Relaxed surfaces of MoO3 (P212121)

Miller indices refer to the conventional cell with roughly a = 12.2 Å, b = 12.2 Å, c = 7.8 Å. A slab's termination, or an adsorbate's site, needn't be the most stable one. Unless it was free, the lattice is the bulk crystal's, which may come from another functional.

A (001) slab (20 Mo and 60 O atoms), relaxed in r2SCAN with the first 10 atoms held:
80
Lattice="11.9598 0 0 0 12.0749 0 0 0 22.5815" pbc="T T F"
O 3.232 2.027 10.025
O 8.179 3.819 10.006
O 11.343 6.382 10.027
O 6.187 8.733 9.968
O 1.211 11.421 10.002
O 7.191 0.654 10.081
O 0.207 3.342 10.116
O 5.364 5.693 10.056
O 2.199 8.256 10.078
O 9.212 10.047 10.058
O 3.715 2.248 5.948
O 8.613 3.976 5.908
O 5.804 9.354 5.85
O 0.678 11.702 5.947
O 10.869 6.704 5.956
Mo 5.883 9.133 7.495
Mo 3.559 2.091 7.598
Mo 8.491 3.846 7.56
Mo 10.986 6.477 7.601
O 5.883 7.267 7.627
Mo 0.862 11.564 7.594
O 2.499 0.568 7.731
O 7.617 2.194 7.711
O 11.934 4.903 7.726
O 7.878 9.273 7.693
O 0.919 7.437 7.773
O 1.668 9.965 7.787
O 1.852 3.091 7.88
O 6.846 4.845 7.867
O 8.515 11.724 7.942
O 10.157 3.152 8.023
O 4.317 4.06 8.031
O 9.435 5.613 7.975
O 4.079 9.124 7.96
O 11.027 10.834 7.984
O 5.155 1.407 8.091
O 6.025 11.031 8.107
O 0.062 1.257 8.216
O 3.495 6.647 8.215
O 10.295 8.258 8.227
Mo 7.012 0.491 8.401
Mo 0.121 3.066 8.442
Mo 5.215 5.569 8.37
Mo 2.44 8.13 8.4
Mo 9.483 9.877 8.391
Mo 6.102 9.007 11.641
Mo 3.502 2.198 11.693
Mo 8.421 3.944 11.683
Mo 11.196 6.506 11.714
Mo 1.03 11.586 11.682
O 4.318 3.813 11.857
O 9.479 5.425 11.866
O 6.045 10.817 11.87
O 0.045 1.044 11.971
O 11.137 10.665 11.995
O 2.535 0.348 12.144
O 5.047 1.237 12.101
O 10.06 2.948 12.123
O 3.458 6.458 12.107
O 10.302 8.013 12.057
O 4.178 8.919 12.058
O 0.872 7.224 12.212
O 7.836 8.984 12.201
O 7.647 2.109 12.297
O 6.902 4.638 12.309
O 1.899 2.799 12.391
O 5.958 7.17 12.359
O 1.639 9.88 12.374
O 8.48 11.508 12.353
Mo 6.838 0.512 12.491
O 11.865 4.806 12.463
Mo 5.007 5.599 12.482
Mo 2.51 8.232 12.522
Mo 9.537 9.987 12.487
Mo 11.862 2.944 12.589
O 6.657 0.373 14.138
O 4.89 5.369 14.127
O 9.692 9.828 14.137
O 11.784 2.716 14.234
O 2.635 8.098 14.173

A (001) slab (20 Mo and 60 O atoms), relaxed in r2SCAN with the first 35 atoms held:
80
Lattice="11.9598 0 0 0 12.0749 0 0 0 22.5815" pbc="T T F"
O 5.804 9.354 5.849
O 3.715 2.248 5.947
O 8.613 3.976 5.907
O 0.678 11.702 5.946
O 10.869 6.704 5.955
Mo 5.883 9.133 7.494
Mo 3.559 2.091 7.597
Mo 8.491 3.846 7.558
Mo 10.986 6.477 7.6
O 5.883 7.267 7.626
Mo 0.862 11.564 7.592
O 2.499 0.568 7.73
O 7.617 2.194 7.709
O 11.934 4.903 7.724
O 7.878 9.273 7.692
O 0.919 7.437 7.771
O 1.668 9.965 7.786
O 1.852 3.091 7.879
O 6.846 4.845 7.866
O 8.515 11.724 7.941
O 10.157 3.152 8.021
O 4.317 4.06 8.029
O 9.435 5.613 7.974
O 4.079 9.124 7.959
O 11.027 10.834 7.983
O 5.155 1.407 8.089
O 6.025 11.031 8.106
O 0.062 1.257 8.215
O 3.495 6.647 8.213
O 10.295 8.258 8.226
Mo 7.012 0.491 8.399
Mo 0.121 3.066 8.441
Mo 5.215 5.569 8.368
Mo 2.44 8.13 8.398
Mo 9.483 9.877 8.39
O 6.104 8.922 9.92
O 3.369 2.192 9.981
O 8.323 3.785 9.995
O 11.368 6.457 10.007
O 0.962 11.486 9.962
O 7.097 0.618 10.093
O 0.173 3.257 10.132
O 5.358 5.669 10.059
O 2.266 8.284 10.084
O 9.271 10.016 10.069
Mo 6.067 9.088 11.612
Mo 3.557 2.261 11.668
Mo 8.474 3.952 11.68
Mo 11.199 6.539 11.694
Mo 1.01 11.632 11.656
O 2.556 0.39 11.932
O 4.348 3.88 11.922
O 9.536 5.456 11.851
O 6.017 10.88 11.943
O 0.056 1.059 12.114
O 5.058 1.3 12.13
O 10.301 8.043 12.058
O 4.174 8.969 12.076
O 7.812 9.036 12.137
O 11.113 10.691 12.054
O 10.099 2.995 12.222
O 6.957 4.686 12.247
O 3.47 6.512 12.168
O 0.876 7.283 12.217
O 7.68 2.146 12.264
O 5.976 7.227 12.261
O 1.641 9.944 12.332
O 1.936 2.82 12.374
O 11.927 4.85 12.418
O 8.473 11.542 12.355
Mo 6.877 0.546 12.508
Mo 5.039 5.661 12.477
Mo 2.496 8.278 12.53
Mo 9.526 9.989 12.491
Mo 11.919 2.998 12.632
O 5.017 5.471 14.131
O 9.628 9.808 14.143
O 6.699 0.458 14.158
O 2.597 8.189 14.186
O 11.886 2.85 14.287

A (001) slab with H added as an adsorbate (1 H, 20 Mo and 60 O atoms, net moment 1 μB), relaxed in r2SCAN with the first 35 atoms held:
81
Lattice="11.9598 0 0 0 12.0749 0 0 0 22.5815" pbc="T T F"
O 5.804 9.354 5.849
O 3.715 2.248 5.947
O 8.613 3.976 5.907
O 0.678 11.702 5.946
O 10.869 6.704 5.955
Mo 5.883 9.133 7.494
Mo 3.559 2.091 7.597
Mo 8.491 3.846 7.558
Mo 10.986 6.477 7.6
O 5.883 7.267 7.626
Mo 0.862 11.564 7.592
O 2.499 0.568 7.73
O 7.617 2.194 7.709
O 11.934 4.903 7.724
O 7.878 9.273 7.692
O 0.919 7.437 7.771
O 1.668 9.965 7.786
O 1.852 3.091 7.879
O 6.846 4.845 7.866
O 8.515 11.724 7.941
O 10.157 3.152 8.021
O 4.317 4.06 8.029
O 9.435 5.613 7.974
O 4.079 9.124 7.959
O 11.027 10.834 7.983
O 5.155 1.407 8.089
O 6.025 11.031 8.106
O 0.062 1.257 8.215
O 3.495 6.647 8.213
O 10.295 8.258 8.226
Mo 7.012 0.491 8.399
Mo 0.121 3.066 8.441
Mo 5.215 5.569 8.368
Mo 2.44 8.13 8.398
Mo 9.483 9.877 8.39
O 6.121 8.909 9.92
O 3.346 2.171 10.008
O 8.348 3.8 9.983
O 11.327 6.474 9.993
O 0.99 11.448 9.996
O 7.107 0.636 10.09
O 0.158 3.289 10.127
O 5.351 5.651 10.059
O 2.273 8.272 10.084
O 9.272 10.019 10.071
Mo 6.021 9.136 11.604
Mo 3.519 2.21 11.699
Mo 8.484 3.983 11.667
Mo 11.136 6.588 11.67
Mo 0.973 11.489 11.691
O 9.426 5.562 11.829
O 6.017 10.937 11.845
O 4.227 3.851 12.008
O 2.365 0.517 12.083
H 10.855 0.893 12.149
O 4.996 1.289 12.083
O 3.478 6.484 12.129
O 10.273 8.173 12.079
O 4.219 8.964 12.057
O 11.16 10.76 12.091
O 11.794 1.131 12.162
O 7.65 2.176 12.235
O 10.053 3.068 12.211
O 6.882 4.661 12.237
O 0.825 7.347 12.183
O 7.768 9.096 12.242
O 1.726 9.937 12.235
O 5.988 7.207 12.269
O 8.524 11.599 12.328
O 1.792 2.93 12.411
Mo 6.963 0.527 12.469
O 11.83 4.987 12.504
Mo 5.13 5.63 12.494
Mo 2.523 8.117 12.497
Mo 9.522 9.905 12.521
Mo 11.956 3.158 12.712
O 6.688 0.444 14.11
O 5.037 5.494 14.149
O 2.572 8.13 14.155
O 9.615 9.842 14.176
O 11.843 2.98 14.361
